Relaxed structures from a DFT study of an adlayer of atomic C on Si/Ti-terminated Ti5Si3(0001)

They can include metastable forms and reference structures, such as a clean host or a free molecule. Learned potentials proposed many of the starting structures, and made any amorphous part.

A slab (C15Si36Ti54, net moment 1.1 μB), relaxed in rev-vdW-DF2 with the first 48 atoms held:
105
Lattice="12.894 0 0 -6.447 11.1665 0 0 0 22.5" pbc="T T F"
Si 6.447 0.807 6
Si 2.525 1.458 6
Si 10.369 1.458 6
Ti 0 1.858 6
Ti 4.838 2.793 6
Ti 8.056 2.793 6
Si 0 4.529 6
Si 3.922 5.18 6
Si 8.972 5.18 6
Ti 6.447 5.58 6
Ti -1.609 6.515 6
Ti 1.609 6.515 6
Si 6.447 8.251 6
Si -2.525 8.902 6
Si 2.525 8.902 6
Ti 0 9.303 6
Ti -4.838 10.237 6
Ti 4.838 10.237 6
Ti 4.298 0 7.276
Ti 8.596 0 7.276
Ti -2.149 3.722 7.276
Ti 2.149 3.722 7.276
Ti -4.298 7.444 7.276
Ti 4.298 7.444 7.276
Ti 1.609 0.929 8.552
Ti 11.285 0.929 8.552
Ti 6.447 1.864 8.552
Si 3.922 2.264 8.552
Si 8.972 2.264 8.552
Si 0 2.915 8.552
Ti 4.838 4.651 8.552
Ti 8.056 4.651 8.552
Ti 0 5.586 8.552
Si -2.525 5.987 8.552
Si 2.525 5.987 8.552
Si 6.447 6.637 8.552
Ti -1.609 8.373 8.552
Ti 1.609 8.373 8.552
Ti 6.447 9.308 8.552
Si -3.922 9.709 8.552
Si 3.922 9.709 8.552
Si 0 10.36 8.552
Ti 4.298 0 9.829
Ti 8.596 0 9.829
Ti -2.149 3.722 9.829
Ti 2.149 3.722 9.829
Ti -4.298 7.444 9.829
Ti 4.298 7.444 9.829
Si -0.03 4.532 11.025
Si 6.475 0.726 11.116
Si 2.62 1.53 11.14
Si 10.311 1.499 11.11
Ti -0.019 1.805 11.059
Ti 4.96 2.77 11.11
Ti 8.077 2.794 11.126
Si 3.911 5.183 11.078
Si 9.093 5.218 11.146
Ti -1.616 6.604 11.096
Si 6.436 8.2 11.057
Si 2.593 8.918 11.132
Si -2.634 8.995 11.137
Ti 0.003 9.297 11.057
Ti -4.927 10.336 11.088
Ti 4.881 10.3 11.1
Ti 6.507 5.524 11.316
Ti 1.577 6.528 11.306
C -0.11 7.575 12.29
C 6.382 11.148 12.318
C 6.527 3.601 12.427
Ti 8.639 0.005 12.474
Ti 1.918 3.751 12.592
Ti 8.555 7.365 12.581
Ti 4.444 0.239 12.675
Ti -2.006 3.597 12.665
Ti 4.34 7.254 12.709
C 3.144 5.459 12.79
C 6.46 7.493 12.848
C 0.138 10.676 12.776
C 9.255 2.061 12.906
C 3.463 2.329 12.871
C -2.717 5.683 12.881
C 0.062 2.519 13.007
Ti 1.457 0.996 13.419
Ti 4.739 4.195 13.411
Ti 11.331 1.026 13.538
Ti 6.806 1.812 13.468
Ti 8.256 4.514 13.474
Ti -1.648 8.5 13.517
Ti 6.426 9.473 13.476
Ti -0.463 5.967 13.564
Ti 1.286 8.659 13.585
Si 3.809 9.609 13.842
Si -3.91 9.884 13.825
Si 6.391 6.1 14.036
Si 2.151 6.228 14.127
C 3.005 7.904 14.258
C -3.466 8.175 14.295
C 5.283 1.058 14.618
Si -0.047 3.412 14.627
C 0.994 4.887 14.592
Si -0.393 10.549 14.644
Si 3.594 1.76 14.738
Si -2.997 6.399 14.716
Si 9.388 2.691 14.769
C 11.191 2.725 14.84

A slab (C15Si36Ti54, net moment 1.1 μB), relaxed in rev-vdW-DF2 with the first 48 atoms held:
105
Lattice="12.894 0 0 -6.447 11.1665 0 0 0 22.5" pbc="T T F"
Si 6.447 0.807 6
Si 2.525 1.458 6
Si 10.369 1.458 6
Ti 0 1.858 6
Ti 4.838 2.793 6
Ti 8.056 2.793 6
Si 0 4.529 6
Si 3.922 5.18 6
Si 8.972 5.18 6
Ti 6.447 5.58 6
Ti -1.609 6.515 6
Ti 1.609 6.515 6
Si 6.447 8.251 6
Si -2.525 8.902 6
Si 2.525 8.902 6
Ti 0 9.303 6
Ti -4.838 10.237 6
Ti 4.838 10.237 6
Ti 4.298 0 7.276
Ti 8.596 0 7.276
Ti -2.149 3.722 7.276
Ti 2.149 3.722 7.276
Ti -4.298 7.444 7.276
Ti 4.298 7.444 7.276
Ti 1.609 0.929 8.552
Ti 11.285 0.929 8.552
Ti 6.447 1.864 8.552
Si 3.922 2.264 8.552
Si 8.972 2.264 8.552
Si 0 2.915 8.552
Ti 4.838 4.651 8.552
Ti 8.056 4.651 8.552
Ti 0 5.586 8.552
Si -2.525 5.987 8.552
Si 2.525 5.987 8.552
Si 6.447 6.637 8.552
Ti -1.609 8.373 8.552
Ti 1.609 8.373 8.552
Ti 6.447 9.308 8.552
Si -3.922 9.709 8.552
Si 3.922 9.709 8.552
Si 0 10.36 8.552
Ti 4.298 0 9.829
Ti 8.596 0 9.829
Ti -2.149 3.722 9.829
Ti 2.149 3.722 9.829
Ti -4.298 7.444 9.829
Ti 4.298 7.444 9.829
Si 8.952 5.166 11.035
Ti 6.367 5.467 11.023
Si 6.483 0.71 11.085
Si 2.614 1.492 11.112
Si 10.374 1.503 11.09
Ti 0.093 1.85 11.129
Ti 4.848 2.814 11.082
Si -0.026 4.459 11.133
Si 3.775 5.194 11.102
Ti 1.523 6.543 11.076
Si 6.423 8.197 11.077
Si 2.602 8.948 11.099
Ti 0.009 9.19 11.088
Ti -4.859 10.245 11.134
Ti 4.896 10.29 11.1
Si -2.618 8.922 11.178
Ti 8.04 2.77 11.347
Ti -1.686 6.533 11.367
C 0.102 0.065 12.416
C 6.313 3.645 12.351
C -0.03 7.475 12.405
Ti -2.052 11.145 12.396
Ti 4.332 7.319 12.543
Ti -2.176 3.897 12.55
Ti 2.131 3.579 12.659
Ti 8.37 7.551 12.73
C 3.744 1.913 12.788
C 9.458 5.655 12.831
C 3.631 9.254 12.77
Ti 9.088 0 12.912
C 9.789 2.052 12.875
C -0.121 3.321 12.853
C 2.501 5.987 12.884
C 6.33 6.314 12.882
C -3.509 9.703 12.899
Ti 1.656 8.161 13.43
Ti 1.87 0.636 13.462
Ti 11.666 1.276 13.538
Ti 4.885 4.782 13.504
Ti 7.723 4.76 13.493
Ti 0.203 5.631 13.471
Ti -1.518 8.527 13.537
Ti 5.939 9.568 13.546
Ti 5.991 1.988 13.616
Si 0.171 10.402 13.808
Si -2.231 6.164 14.131
C 7.541 0.781 14.181
Si 8.528 2.316 14.22
C 4.45 10.841 14.441
C 7.391 8.389 14.467
C 1.878 2.314 14.649
Si 3.668 2.649 14.619
Si 0.372 3.346 14.747
Si 2.595 5.666 14.71
Si 6.311 6.877 14.673
Si -3.873 9.226 14.73
Si 3.489 9.317 14.77

A slab (C18Si36Ti54, net moment 1 μB), relaxed in rev-vdW-DF2 with the first 48 atoms held:
108
Lattice="12.894 0 0 -6.447 11.1665 0 0 0 22.5" pbc="T T F"
Si 6.447 0.807 6
Si 2.525 1.458 6
Si 10.369 1.458 6
Ti 0 1.858 6
Ti 4.838 2.793 6
Ti 8.056 2.793 6
Si 0 4.529 6
Si 3.922 5.18 6
Si 8.972 5.18 6
Ti 6.447 5.58 6
Ti -1.609 6.515 6
Ti 1.609 6.515 6
Si 6.447 8.251 6
Si -2.525 8.902 6
Si 2.525 8.902 6
Ti 0 9.303 6
Ti -4.838 10.237 6
Ti 4.838 10.237 6
Ti 4.298 0 7.276
Ti 8.596 0 7.276
Ti -2.149 3.722 7.276
Ti 2.149 3.722 7.276
Ti -4.298 7.444 7.276
Ti 4.298 7.444 7.276
Ti 1.609 0.929 8.552
Ti 11.285 0.929 8.552
Ti 6.447 1.864 8.552
Si 3.922 2.264 8.552
Si 8.972 2.264 8.552
Si 0 2.915 8.552
Ti 4.838 4.651 8.552
Ti 8.056 4.651 8.552
Ti 0 5.586 8.552
Si -2.525 5.987 8.552
Si 2.525 5.987 8.552
Si 6.447 6.637 8.552
Ti -1.609 8.373 8.552
Ti 1.609 8.373 8.552
Ti 6.447 9.308 8.552
Si -3.922 9.709 8.552
Si 3.922 9.709 8.552
Si 0 10.36 8.552
Ti 4.298 0 9.829
Ti 8.596 0 9.829
Ti -2.149 3.722 9.829
Ti 2.149 3.722 9.829
Ti -4.298 7.444 9.829
Ti 4.298 7.444 9.829
Si 10.337 1.476 10.964
Ti -4.921 10.349 11.008
Ti 4.944 10.305 10.96
Si 6.425 0.731 11.085
Si 2.57 1.549 11.137
Ti 4.897 2.787 11.076
Ti 8.001 2.809 11.06
Si -0.015 4.535 11.06
Si 3.892 5.223 11.054
Si 9.05 5.197 11.138
Si 6.445 8.203 11.062
Ti -0.027 1.855 11.19
Ti -1.606 6.573 11.163
Si -2.639 8.981 11.244
Si 2.609 8.963 11.171
Ti -0.008 9.317 11.151
Ti 6.478 5.578 11.281
Ti 1.581 6.565 11.343
C 6.429 3.654 12.338
C 6.383 11.151 12.274
Ti 8.626 0.219 12.439
C -0.004 7.563 12.518
Ti 10.713 3.457 12.585
Ti 1.984 3.776 12.616
Ti 8.522 7.274 12.611
Ti 4.303 7.375 12.618
Ti 4.379 0.253 12.655
C 3.555 2.316 12.774
C 3.131 5.567 12.756
C 6.385 7.416 12.819
C 0.125 10.793 12.795
C -2.808 5.465 12.854
C 8.81 2.326 13.149
Ti 6.606 1.859 13.45
Ti 4.79 4.37 13.38
Ti 8.152 4.38 13.427
Ti 1.475 1.006 13.515
C -0.324 2.549 13.519
Ti 6.564 9.453 13.466
Si -3.806 9.706 13.501
Ti 11.415 0.665 13.641
Ti 1.496 8.941 13.613
Ti -0.44 5.81 13.659
Ti -1.511 8.414 13.712
C 2.797 10.752 14.237
Si 6.413 6.196 14.264
Si 2.377 6.263 14.265
C 3.07 7.901 14.537
C 1.158 4.999 14.634
Si -3.024 6.295 14.58
Si -0.513 10.587 14.619
C 5.157 1.026 14.728
Si 3.771 2.145 14.674
C 8.124 6.14 14.732
Si 8.955 1.391 14.823
Si 3.921 9.466 14.848
Si 0.741 3.266 14.902
C 5.514 10.281 14.883
C -1.432 6.933 14.995
C 2.027 2.07 15.165

A slab (C18Si36Ti54, net moment 0.9 μB), relaxed in rev-vdW-DF2 with the first 48 atoms held:
108
Lattice="12.894 0 0 -6.447 11.1665 0 0 0 22.5" pbc="T T F"
Si 6.447 0.807 6
Si 2.525 1.458 6
Si 10.369 1.458 6
Ti 0 1.858 6
Ti 4.838 2.793 6
Ti 8.056 2.793 6
Si 0 4.529 6
Si 3.922 5.18 6
Si 8.972 5.18 6
Ti 6.447 5.58 6
Ti -1.609 6.515 6
Ti 1.609 6.515 6
Si 6.447 8.251 6
Si -2.525 8.902 6
Si 2.525 8.902 6
Ti 0 9.303 6
Ti -4.838 10.237 6
Ti 4.838 10.237 6
Ti 4.298 0 7.276
Ti 8.596 0 7.276
Ti -2.149 3.722 7.276
Ti 2.149 3.722 7.276
Ti -4.298 7.444 7.276
Ti 4.298 7.444 7.276
Ti 1.609 0.929 8.552
Ti 11.285 0.929 8.552
Ti 6.447 1.864 8.552
Si 3.922 2.264 8.552
Si 8.972 2.264 8.552
Si 0 2.915 8.552
Ti 4.838 4.651 8.552
Ti 8.056 4.651 8.552
Ti 0 5.586 8.552
Si -2.525 5.987 8.552
Si 2.525 5.987 8.552
Si 6.447 6.637 8.552
Ti -1.609 8.373 8.552
Ti 1.609 8.373 8.552
Ti 6.447 9.308 8.552
Si -3.922 9.709 8.552
Si 3.922 9.709 8.552
Si 0 10.36 8.552
Ti 4.298 0 9.829
Ti 8.596 0 9.829
Ti -2.149 3.722 9.829
Ti 2.149 3.722 9.829
Ti -4.298 7.444 9.829
Ti 4.298 7.444 9.829
Si 10.37 1.497 11.04
Si 3.886 5.23 11.038
Ti -1.556 6.515 11.029
Si -2.616 8.883 11.003
Si 2.497 8.921 11.003
Ti 4.923 10.296 11.034
Ti 0.045 1.831 11.073
Si 0.04 4.444 11.113
Ti 6.538 5.565 11.055
Si 6.43 8.206 11.06
Ti -0.086 9.211 11.147
Ti -4.834 10.235 11.086
Si 6.472 0.764 11.237
Si 2.644 1.486 11.183
Ti 4.958 2.887 11.153
Si 9.108 5.202 11.199
Ti 1.596 6.514 11.245
Ti 8.122 2.795 11.323
C -6.349 11.125 12.172
C -0.071 7.362 12.293
C 6.672 3.913 12.365
Ti -2.049 3.693 12.54
Ti 8.488 7.367 12.51
Ti 2.509 11.024 12.486
Ti 4.164 7.79 12.604
Ti -2.201 10.886 12.615
Ti 2.254 3.831 12.721
C 3.195 5.859 12.674
C 6.234 7.098 12.664
C -3.601 9.32 12.687
C -2.562 5.955 12.79
C 9.688 1.902 12.931
C -0.1 2.72 13.058
C 4.36 10.022 13.248
C 4.224 3.284 13.338
Ti 11.48 0.902 13.39
Ti 5.114 5.08 13.392
Ti -1.889 8.132 13.424
Ti -0.303 5.683 13.527
Ti 1.07 8.56 13.549
Ti 6.421 9.448 13.496
C -0.66 9.687 13.461
Ti 1.301 0.86 13.573
Ti 6.105 2.345 13.653
Si 3.51 1.792 13.995
Ti 7.869 4.496 14.138
Si 0.203 11.107 14.129
Si 2.345 6.205 14.257
Si 8.673 1.544 14.464
C 1.272 4.796 14.52
Si 6.539 7.157 14.591
Si -3.92 9.358 14.648
Si -2.752 5.87 14.652
C 2.716 7.881 14.658
Si 3.303 9.568 14.72
C 1.955 10.835 14.683
Si 0.603 3.109 14.79
C -5.352 10.48 14.784
C 6.333 5.409 14.943
C 7.497 2.759 15.011

A slab (C18Si36Ti54, net moment 1 μB), relaxed in rev-vdW-DF2 with the first 48 atoms held:
108
Lattice="12.894 0 0 -6.447 11.1665 0 0 0 22.5" pbc="T T F"
Si 6.447 0.807 6
Si 2.525 1.458 6
Si 10.369 1.458 6
Ti 0 1.858 6
Ti 4.838 2.793 6
Ti 8.056 2.793 6
Si 0 4.529 6
Si 3.922 5.18 6
Si 8.972 5.18 6
Ti 6.447 5.58 6
Ti -1.609 6.515 6
Ti 1.609 6.515 6
Si 6.447 8.251 6
Si -2.525 8.902 6
Si 2.525 8.902 6
Ti 0 9.303 6
Ti -4.838 10.237 6
Ti 4.838 10.237 6
Ti 4.298 0 7.276
Ti 8.596 0 7.276
Ti -2.149 3.722 7.276
Ti 2.149 3.722 7.276
Ti -4.298 7.444 7.276
Ti 4.298 7.444 7.276
Ti 1.609 0.929 8.552
Ti 11.285 0.929 8.552
Ti 6.447 1.864 8.552
Si 3.922 2.264 8.552
Si 8.972 2.264 8.552
Si 0 2.915 8.552
Ti 4.838 4.651 8.552
Ti 8.056 4.651 8.552
Ti 0 5.586 8.552
Si -2.525 5.987 8.552
Si 2.525 5.987 8.552
Si 6.447 6.637 8.552
Ti -1.609 8.373 8.552
Ti 1.609 8.373 8.552
Ti 6.447 9.308 8.552
Si -3.922 9.709 8.552
Si 3.922 9.709 8.552
Si 0 10.36 8.552
Ti 4.298 0 9.829
Ti 8.596 0 9.829
Ti -2.149 3.722 9.829
Ti 2.149 3.722 9.829
Ti -4.298 7.444 9.829
Ti 4.298 7.444 9.829
Si 10.338 1.471 10.974
Ti -4.925 10.347 11.021
Ti 4.938 10.297 10.974
Si 6.437 0.716 11.078
Si 2.574 1.541 11.134
Ti 4.916 2.784 11.072
Ti 8.019 2.792 11.055
Si -0.021 4.539 11.076
Si 3.882 5.226 11.08
Si 9.062 5.194 11.13
Ti -1.623 6.587 11.147
Si 6.44 8.188 11.099
Ti 0.01 9.304 11.123
Ti -0.026 1.847 11.175
Si -2.617 8.994 11.171
Si 2.614 8.956 11.179
Ti 6.471 5.562 11.308
Ti 1.583 6.554 11.351
C 6.378 11.144 12.284
Ti 8.639 0.175 12.433
C 6.453 3.637 12.355
C 0.007 7.552 12.533
Ti 4.406 0.249 12.625
Ti 10.756 3.47 12.567
Ti 1.982 3.759 12.618
Ti 8.519 7.258 12.627
C 3.593 2.326 12.749
Ti 4.296 7.361 12.655
C 3.124 5.543 12.816
C 0.11 10.738 12.805
C -2.748 5.515 12.9
C 6.391 7.398 12.879
C 8.878 2.28 13.076
Ti 6.617 1.828 13.445
Ti 8.206 4.338 13.425
Ti 4.803 4.362 13.385
Ti 1.447 1.037 13.5
C -0.334 2.553 13.495
Ti -0.515 5.799 13.52
Ti 6.572 9.457 13.505
Ti 11.394 0.664 13.634
Ti -1.585 8.524 13.58
Ti 1.45 8.945 13.612
Si -3.82 9.886 13.573
C -3.455 8.227 14.208
Si 6.452 6.14 14.307
Si 2.283 6.274 14.259
C 2.728 10.761 14.276
C 3.018 7.891 14.541
Si 3.788 2.142 14.634
Si -0.547 10.555 14.637
C 5.168 1.021 14.734
C 0.976 5.116 14.694
Si -3.026 6.454 14.668
Si 8.974 1.431 14.796
Si 0.688 3.34 14.871
C 8.138 5.823 14.851
Si 3.849 9.462 14.86
C 5.451 10.255 14.873
C 2.041 2.224 15.082

A slab (C21Si36Ti54, net moment 1.1 μB), relaxed in rev-vdW-DF2 with the first 48 atoms held:
111
Lattice="12.894 0 0 -6.447 11.1665 0 0 0 22.5" pbc="T T F"
Si 6.447 0.807 6
Si 2.525 1.458 6
Si 10.369 1.458 6
Ti 0 1.858 6
Ti 4.838 2.793 6
Ti 8.056 2.793 6
Si 0 4.529 6
Si 3.922 5.18 6
Si 8.972 5.18 6
Ti 6.447 5.58 6
Ti -1.609 6.515 6
Ti 1.609 6.515 6
Si 6.447 8.251 6
Si -2.525 8.902 6
Si 2.525 8.902 6
Ti 0 9.303 6
Ti -4.838 10.237 6
Ti 4.838 10.237 6
Ti 4.298 0 7.276
Ti 8.596 0 7.276
Ti -2.149 3.722 7.276
Ti 2.149 3.722 7.276
Ti -4.298 7.444 7.276
Ti 4.298 7.444 7.276
Ti 1.609 0.929 8.552
Ti 11.285 0.929 8.552
Ti 6.447 1.864 8.552
Si 3.922 2.264 8.552
Si 8.972 2.264 8.552
Si 0 2.915 8.552
Ti 4.838 4.651 8.552
Ti 8.056 4.651 8.552
Ti 0 5.586 8.552
Si -2.525 5.987 8.552
Si 2.525 5.987 8.552
Si 6.447 6.637 8.552
Ti -1.609 8.373 8.552
Ti 1.609 8.373 8.552
Ti 6.447 9.308 8.552
Si -3.922 9.709 8.552
Si 3.922 9.709 8.552
Si 0 10.36 8.552
Ti 4.298 0 9.829
Ti 8.596 0 9.829
Ti -2.149 3.722 9.829
Ti 2.149 3.722 9.829
Ti -4.298 7.444 9.829
Ti 4.298 7.444 9.829
Ti 4.946 2.769 11.006
Si 8.999 5.202 11.003
Ti 4.926 10.333 11.009
Si 6.487 0.683 11.122
Si 10.318 1.528 11.089
Ti 8.036 2.78 11.133
Si 0.023 4.492 11.116
Si 3.888 5.221 11.121
Ti -1.574 6.572 11.061
Si 6.446 8.171 11.104
Si -2.609 8.97 11.126
Si 2.593 8.952 11.083
Ti 0.006 9.276 11.092
Ti -4.88 10.254 11.117
Si 2.615 1.501 11.167
Ti 6.474 5.528 11.227
Ti 0.011 1.876 11.259
Ti 1.613 6.523 11.287
C 0.064 0.084 12.332
C 6.504 3.607 12.293
C 0.008 7.528 12.321
Ti 10.673 3.831 12.534
Ti 8.581 7.401 12.54
Ti 4.346 0.028 12.585
Ti 8.731 0.028 12.608
Ti 4.223 7.486 12.618
Ti 2.077 3.646 12.65
C 4.028 2.359 12.787
C 4.165 9.88 12.839
C 9.431 2.142 12.854
C 3.225 5.518 12.898
C 6.328 7.278 12.895
C 0.135 10.717 12.901
C -0.243 3.385 13.039
C -3.471 9.495 12.988
C -2.275 6.159 13.087
Ti -0.223 5.721 13.421
Ti 6.197 9.459 13.412
Ti 11.189 0.901 13.495
Ti 6.202 1.738 13.485
Ti 4.933 4.338 13.473
Ti -1.676 8.193 13.482
Ti 1.58 0.447 13.692
Ti 1.092 8.644 13.673
Ti 7.793 3.964 13.869
Si 2.425 6.205 14.402
Si 9.513 5.761 14.507
Si 6.895 6.47 14.478
C 2.923 7.902 14.515
Si 3.541 9.585 14.543
Si 3.733 2.088 14.621
C 1.935 2.29 14.614
Si 8.765 1.75 14.699
Si -4.304 9.081 14.659
Si -0.641 10.42 14.651
C 9.566 0.154 14.753
C 4.788 0.661 14.78
Si 0.614 3.467 14.752
C 6.313 4.818 14.85
C 1.043 5.213 14.913
C 8.528 7.286 14.886
C -5.633 10.25 14.901
C -0.436 8.682 14.953

A slab (C21Si36Ti54, net moment 1 μB), relaxed in rev-vdW-DF2 with the first 48 atoms held:
111
Lattice="12.894 0 0 -6.447 11.1665 0 0 0 22.5" pbc="T T F"
Si 6.447 0.807 6
Si 2.525 1.458 6
Si 10.369 1.458 6
Ti 0 1.858 6
Ti 4.838 2.793 6
Ti 8.056 2.793 6
Si 0 4.529 6
Si 3.922 5.18 6
Si 8.972 5.18 6
Ti 6.447 5.58 6
Ti -1.609 6.515 6
Ti 1.609 6.515 6
Si 6.447 8.251 6
Si -2.525 8.902 6
Si 2.525 8.902 6
Ti 0 9.303 6
Ti -4.838 10.237 6
Ti 4.838 10.237 6
Ti 4.298 0 7.276
Ti 8.596 0 7.276
Ti -2.149 3.722 7.276
Ti 2.149 3.722 7.276
Ti -4.298 7.444 7.276
Ti 4.298 7.444 7.276
Ti 1.609 0.929 8.552
Ti 11.285 0.929 8.552
Ti 6.447 1.864 8.552
Si 3.922 2.264 8.552
Si 8.972 2.264 8.552
Si 0 2.915 8.552
Ti 4.838 4.651 8.552
Ti 8.056 4.651 8.552
Ti 0 5.586 8.552
Si -2.525 5.987 8.552
Si 2.525 5.987 8.552
Si 6.447 6.637 8.552
Ti -1.609 8.373 8.552
Ti 1.609 8.373 8.552
Ti 6.447 9.308 8.552
Si -3.922 9.709 8.552
Si 3.922 9.709 8.552
Si 0 10.36 8.552
Ti 4.298 0 9.829
Ti 8.596 0 9.829
Ti -2.149 3.722 9.829
Ti 2.149 3.722 9.829
Ti -4.298 7.444 9.829
Ti 4.298 7.444 9.829
Ti 4.937 2.782 11.024
Ti 4.885 10.311 10.973
Si 6.468 0.706 11.106
Si 2.57 1.487 11.145
Si 10.298 1.51 11.057
Ti 8.053 2.785 11.113
Si 0.044 4.499 11.093
Si 3.909 5.221 11.104
Si 9.035 5.193 11.068
Ti -1.564 6.561 11.055
Si 6.454 8.174 11.112
Si -2.597 8.968 11.114
Si 2.614 8.96 11.136
Ti 0.019 9.29 11.073
Ti -0.034 1.835 11.192
Ti 6.499 5.545 11.191
Ti -4.869 10.259 11.184
Ti 1.648 6.533 11.263
C 12.822 0.037 12.245
C 6.555 3.662 12.271
C 0.023 7.54 12.271
Ti 8.603 7.414 12.542
Ti 8.676 0.028 12.6
Ti 4.316 0.058 12.62
Ti -2.131 3.698 12.577
Ti 4.234 7.46 12.605
Ti 2.221 3.673 12.681
C 4.001 9.75 12.735
C 9.377 2.135 12.808
C 0.094 10.716 12.834
C 4.178 2.473 12.911
C 3.26 5.518 12.896
C 6.338 7.284 12.892
C -3.364 9.416 12.907
C -2.276 6.181 13.091
Ti -0.227 5.798 13.375
Ti 6.141 9.496 13.425
Ti 11.128 0.909 13.45
Ti 6.257 1.788 13.457
Ti 5.024 4.418 13.461
Ti -1.624 8.215 13.464
C -0.449 2.64 13.552
Ti 1.173 8.596 13.641
Ti 1.097 0.886 13.731
Ti 7.872 4.05 13.822
Si 2.422 6.206 14.379
Si 6.946 6.525 14.487
Si -4.281 9.228 14.541
Si 3.589 9.583 14.545
Si 3.755 1.955 14.618
Si -3.371 5.872 14.552
C 2.959 7.883 14.552
Si -0.552 10.425 14.621
C 9.484 0.128 14.712
Si 8.76 1.766 14.679
C 4.95 0.702 14.839
C 2.084 2.386 14.846
Si 0.675 3.426 14.813
C 6.392 4.855 14.849
C 1.03 5.169 14.808
C -5.624 10.382 14.787
C 8.543 7.43 14.869
C -0.343 8.696 14.922

A slab (C21Si36Ti54, net moment 1.1 μB), relaxed in rev-vdW-DF2 with the first 48 atoms held:
111
Lattice="12.894 0 0 -6.447 11.1665 0 0 0 22.5" pbc="T T F"
Si 6.447 0.807 6
Si 2.525 1.458 6
Si 10.369 1.458 6
Ti 0 1.858 6
Ti 4.838 2.793 6
Ti 8.056 2.793 6
Si 0 4.529 6
Si 3.922 5.18 6
Si 8.972 5.18 6
Ti 6.447 5.58 6
Ti -1.609 6.515 6
Ti 1.609 6.515 6
Si 6.447 8.251 6
Si -2.525 8.902 6
Si 2.525 8.902 6
Ti 0 9.303 6
Ti -4.838 10.237 6
Ti 4.838 10.237 6
Ti 4.298 0 7.276
Ti 8.596 0 7.276
Ti -2.149 3.722 7.276
Ti 2.149 3.722 7.276
Ti -4.298 7.444 7.276
Ti 4.298 7.444 7.276
Ti 1.609 0.929 8.552
Ti 11.285 0.929 8.552
Ti 6.447 1.864 8.552
Si 3.922 2.264 8.552
Si 8.972 2.264 8.552
Si 0 2.915 8.552
Ti 4.838 4.651 8.552
Ti 8.056 4.651 8.552
Ti 0 5.586 8.552
Si -2.525 5.987 8.552
Si 2.525 5.987 8.552
Si 6.447 6.637 8.552
Ti -1.609 8.373 8.552
Ti 1.609 8.373 8.552
Ti 6.447 9.308 8.552
Si -3.922 9.709 8.552
Si 3.922 9.709 8.552
Si 0 10.36 8.552
Ti 4.298 0 9.829
Ti 8.596 0 9.829
Ti -2.149 3.722 9.829
Ti 2.149 3.722 9.829
Ti -4.298 7.444 9.829
Ti 4.298 7.444 9.829
Si 10.33 1.472 11.019
Ti 4.97 2.818 11.043
Ti -1.616 6.541 11.044
Ti 4.876 10.28 10.99
Si 6.473 0.7 11.135
Si 2.58 1.5 11.104
Ti 8.081 2.765 11.095
Si 0.026 4.497 11.108
Si 3.89 5.249 11.114
Ti 6.507 5.556 11.134
Si 6.446 8.165 11.118
Si 2.539 8.926 11.073
Si -2.603 8.962 11.139
Ti -0.023 9.272 11.108
Ti -4.862 10.26 11.137
Ti -0.015 1.83 11.178
Si 9.066 5.207 11.174
Ti 1.56 6.536 11.342
C -0.012 0.028 12.218
C 6.652 3.716 12.284
C -0.198 7.503 12.368
Ti 10.782 3.622 12.495
Ti 8.561 7.429 12.536
Ti 8.711 0.013 12.604
Ti 4.3 0.103 12.615
Ti 4.216 7.526 12.629
C 9.415 2.063 12.727
Ti 2.312 3.673 12.715
C -3.456 9.508 12.832
C 3.292 5.548 12.926
C -2.708 5.732 12.853
C 6.328 7.301 12.928
C 4.142 9.846 12.86
C 0.115 10.758 12.876
C 4.292 2.591 12.972
Ti 11.163 0.875 13.442
Ti 6.183 9.508 13.421
Ti 6.332 1.842 13.484
C -0.408 2.611 13.493
Ti 5.163 4.547 13.459
Ti -0.464 5.764 13.517
Ti 8.112 4.339 13.65
Ti 0.975 8.628 13.647
Ti 1.14 0.879 13.709
Ti -1.874 8.14 13.659
Si 2.308 6.25 14.295
C 2.817 7.933 14.518
Si -4.244 9.353 14.544
Si 3.432 9.621 14.538
Si 8.805 1.869 14.588
Si 3.776 1.989 14.62
Si 7.072 6.68 14.568
Si -0.634 10.445 14.609
C 9.499 0.206 14.736
C 2.107 2.399 14.834
Si 0.67 3.4 14.779
C 6.604 4.955 14.793
C 0.978 5.152 14.754
Si -2.985 5.996 14.767
C -4.129 7.531 14.764
C -5.645 10.419 14.827
C 5.03 0.807 14.882
C -0.513 8.72 14.968
